Relaxed crystal structures

Nb3MoO8 (Cm), relaxed in r2SCAN+U+rVV10:
{"group": "Cm", "cell": {"a": 12.653, "b": 4.028, "c": 6.8, "beta": 107.34}, "sites": [["Nb", "2a", 0, 0, 0], ["Nb", "2a", 0.0984, 0, 0.5812], ["Nb", "2a", 0.3043, 0, 0.0127], ["Mo", "2a", 0.4045, 0, 0.6016], ["O", "2a", 0.0607, 0, 0.286], ["O", "2a", 0.1434, 0, 0.9323], ["O", "2a", 0.2523, 0, 0.6642], ["O", "2a", 0.3425, 0, 0.2889], ["O", "2a", 0.4604, 0, 0.9438], ["O", "2a", 0.5684, 0, 0.5865], ["O", "2a", 0.8314, 0, 0.9754], ["O", "2a", 0.9453, 0, 0.651]]}

Li4Mo3O8 (C2), relaxed in r2SCAN+U+rVV10:
{"group": "C2", "cell": {"a": 10.314, "b": 5.953, "c": 6.247, "beta": 123.75}, "sites": [["Li", "2a", 0, 0, 0], ["Li", "2b", 0, 0.4608, 0.5], ["Li", "4c", 0.143, 0.9905, 0.4227], ["Mo", "2a", 0, 0.4963, 0], ["Mo", "4c", 0.2412, 0.7288, 0.9906], ["O", "4c", 0.0074, 0.7397, 0.7791], ["O", "4c", 0.0209, 0.2535, 0.7945], ["O", "4c", 0.2429, 0.4786, 0.2274], ["O", "4c", 0.2437, 0.984, 0.2152]]}

CaMo2O4 (Fd-3m), relaxed in r2SCAN+U+rVV10:
{"group": "Fd-3m", "origin": 2, "cell": {"a": 9.115}, "sites": [["Ca", "8a", 0.125, 0.125, 0.125], ["Mo", "16d", 0.5, 0.5, 0.5], ["O", "32e", 0.2653, 0.2653, 0.2653]]}

CaSc2O4 (Fd-3m), no spin, relaxed in r2SCAN+U+rVV10:
{"group": "Fd-3m", "origin": 2, "cell": {"a": 9.046}, "sites": [["Ca", "8a", 0.125, 0.125, 0.125], ["Sc", "16d", 0.5, 0.5, 0.5], ["O", "32e", 0.2662, 0.2662, 0.2662]]}

FeMoO4 (C2/m), relaxed in r2SCAN+U+rVV10:
{"group": "C2/m", "cell": {"a": 10.31, "b": 9.322, "c": 7.098, "beta": 106.69}, "sites": [["Fe", "4g", 0, 0.1821, 0], ["Fe", "4i", 0.2042, 0, 0.3562], ["Mo", "4h", 0, 0.2471, 0.5], ["Mo", "4i", 0.2657, 0, 0.8983], ["O", "4i", 0.1402, 0, 0.037], ["O", "4i", 0.1905, 0, 0.6413], ["O", "8j", 0.0428, 0.1527, 0.3029], ["O", "8j", 0.1372, 0.3453, 0.0374], ["O", "8j", 0.1397, 0.3543, 0.6082]]}

Na3MoO4 (Pmn21), relaxed in r2SCAN+U+rVV10:
{"group": "Pmn2_1", "cell": {"a": 7.949, "b": 6.158, "c": 4.576}, "sites": [["Na", "2a", 0, 0.1835, 0], ["Na", "4b", 0.2381, 0.3223, 0.5013], ["Mo", "2a", 0, 0.82, 0.4582], ["O", "2a", 0, 0.1225, 0.5079], ["O", "2a", 0, 0.8136, 0.0462], ["O", "4b", 0.2074, 0.6971, 0.5115]]}

Na3NbO4 (Pmn21), no spin, relaxed in r2SCAN+U+rVV10:
{"group": "Pmn2_1", "cell": {"a": 7.576, "b": 6.472, "c": 4.697}, "sites": [["Na", "2a", 0, 0.1816, 0], ["Na", "4b", 0.2364, 0.3349, 0.5007], ["Nb", "2a", 0, 0.8321, 0.4486], ["O", "2a", 0, 0.1161, 0.5199], ["O", "2a", 0, 0.8298, 0.0543], ["O", "4b", 0.2092, 0.6882, 0.5205]]}

CaMoO3 (Pnma), relaxed in r2SCAN+U+rVV10:
{"group": "Pnma", "cell": {"a": 5.655, "b": 7.706, "c": 5.459}, "sites": [["Ca", "4c", 0.055, 0.25, 0.4829], ["Mo", "4a", 0, 0, 0], ["O", "4c", 0.47, 0.25, 0.598], ["O", "8d", 0.2094, 0.552, 0.6924]]}

YScO3 (Pnma), no spin, relaxed in r2SCAN+U+rVV10:
{"group": "Pnma", "cell": {"a": 5.705, "b": 7.878, "c": 5.408}, "sites": [["Y", "4c", 0.0637, 0.25, 0.4808], ["Sc", "4a", 0, 0, 0], ["O", "4c", 0.4436, 0.25, 0.629], ["O", "8d", 0.1931, 0.5671, 0.6899]]}

MgSc2O4 (Fd-3m), no spin, relaxed in r2SCAN+U+rVV10:
{"group": "Fd-3m", "origin": 2, "cell": {"a": 8.727}, "sites": [["Mg", "8a", 0.125, 0.125, 0.125], ["Sc", "16d", 0.5, 0.5, 0.5], ["O", "32e", 0.2587, 0.2587, 0.2587]]}
